Relaxed surfaces of SbICd2 (I-42d)

Miller indices refer to the conventional cell with roughly a = 6.5 Å, c = 13.8 Å. A slab's termination, or an adsorbate's site, needn't be the most stable one. Unless it was free, the lattice is the bulk crystal's, which may come from another functional.

A (110) slab (12 Cd, 6 I and 6 Sb atoms), relaxed in r2SCAN+rVV10:
24
Lattice="8.2756 0 0 -3.0322 7.7001 0 0 0 26.4608" pbc="T T F"
Sb 2.844 3.907 6.751
I 8.091 0.025 7.658
Cd 0.649 2.746 7.841
Cd 2.274 6.066 8.281
Cd 3.935 2.608 8.911
I -1.499 3.868 9.56
Sb 3.997 0.066 9.931
Cd -1.656 6.97 10.091
I 2.57 4 11.771
Cd 2.496 7.235 12.138
Sb 8.194 0.092 12.244
Cd -0.156 2.826 12.185
Sb 6.678 3.942 14.216
Cd 4.012 3.385 14.322
Cd -1.672 6.676 14.276
I 4.086 0.149 14.689
Cd -0.14 3.12 16.37
Sb 2.481 3.916 16.53
I 0.017 0.018 16.901
Cd 2.418 6.459 17.55
Cd 3.79 2.216 18.179
Cd -0.867 6.596 18.62
I 6.575 3.875 18.803
Sb 4.36 0.057 19.71

A (101) slab (12 Cd, 6 I and 6 Sb atoms), relaxed in r2SCAN+rVV10 with the first 11 atoms held:
24
Lattice="6.5873 0 0 -3.2936 7.5919 0 0 0 31.1656" pbc="T T F"
Sb 3.294 0.224 11.641
Cd -1.647 5.694 12.105
I 0 3.305 13.125
Cd 4.632 1.05 13.867
I 3.294 6.387 14.609
Cd 1.647 3.998 15.629
Sb 3.294 1.876 16.093
Cd -1.338 7.213 16.835
Sb 0 4.958 17.576
Cd 4.94 2.836 18.04
I 0 0.447 19.06
I 0.242 6.122 7.153
I 0.036 1.745 8.6
Cd -1.287 4.326 8.626
Cd 1.636 7.037 9.581
Sb 3.172 4.816 10.201
Cd 1.951 2.445 10.847
Cd 1.41 5.775 19.756
I 3.369 3.506 20.614
Cd 1.486 1.248 21.723
Sb -0.132 6.626 21.863
Cd -0.722 4.114 22.724
Cd 5.007 0.409 23.245
Sb 0.342 2.06 24.11

A (102) slab (20 Cd, 10 I and 10 Sb atoms), relaxed in r2SCAN+rVV10 with the first 8 atoms held:
40
Lattice="6.5873 0 0 0 18.9928 0 0 0 24.3138" pbc="T T F"
Cd 1.647 0.303 11.935
Sb 3.294 2.464 12.157
Cd 1.955 4.838 12.157
Sb 3.294 7.212 12.157
I 3.294 11.96 12.157
Cd 1.338 14.334 12.157
I 3.294 16.708 12.157
Cd 1.647 9.372 12.379
Sb 3.557 11.825 6.735
Sb 3.821 6.99 7.036
I 3.359 16.65 7.399
I 3.26 2.421 7.485
Cd 2.588 9.415 7.572
Cd 1.81 13.39 8.034
Cd 2.105 5.279 8.162
Cd 1.968 18.934 8.205
Cd 4.871 11.987 9.139
Cd 4.466 7.387 9.677
I 0.165 9.491 9.712
Cd 5.222 16.462 9.684
Sb 6.517 14.077 9.834
I 6.521 4.732 9.899
Sb 6.455 18.909 9.874
Cd 4.907 2.149 9.983
Cd 4.907 7.526 14.331
I 6.521 4.943 14.414
Sb 6.455 9.759 14.44
Sb 6.517 14.591 14.48
I 0.165 0.184 14.602
Cd 4.466 2.288 14.637
Cd 5.222 12.206 14.63
Cd 4.871 16.681 15.175
Cd 1.968 9.734 16.109
Cd 2.105 4.397 16.152
Cd 1.81 15.278 16.28
Cd 2.588 0.261 16.742
I 3.26 7.254 16.829
I 3.359 12.018 16.915
Sb 3.821 2.685 17.278
Sb 3.557 16.843 17.579

A (211) slab (16 Cd, 8 I and 8 Sb atoms), relaxed in r2SCAN+rVV10 with the first 13 atoms held:
32
Lattice="8.2756 0 0 0.4105 12.454 0 0 0 25.6744" pbc="T T F"
Cd 6.945 3.678 10.699
I 0.411 10.712 10.79
Cd 5.839 11.853 11.015
Sb 7.17 6.27 11.51
Cd 4.568 7.077 11.6
Sb 5.654 1.829 12.23
Cd 3.052 2.472 12.725
I 4.548 9.841 12.95
Cd 1.701 10.819 13.579
I 3.032 5.399 13.67
Cd 8.461 6.54 13.895
Sb 1.516 0.957 14.39
Cd 7.19 1.765 14.48
I 7.237 8.072 7.159
I 5.86 3.344 7.963
Cd 4.792 9.108 8.328
Sb 4.989 11.818 8.361
Cd 3.654 4.683 8.893
Sb 3.016 7.259 9.321
Cd 0.295 7.588 9.59
Cd 2.614 12.099 9.57
I 1.589 2.703 9.999
Sb 0.315 8.988 15.089
I 6.962 4.593 15.79
Cd 6.01 9.501 15.955
Cd 3.288 1.664 16.376
I 5.747 0.088 16.523
Cd 2.376 8.799 16.794
Cd 1.084 4.115 17.054
Cd 4.215 5.863 17.423
Sb 4.67 8.472 18.115
Sb 3.248 3.49 18.448
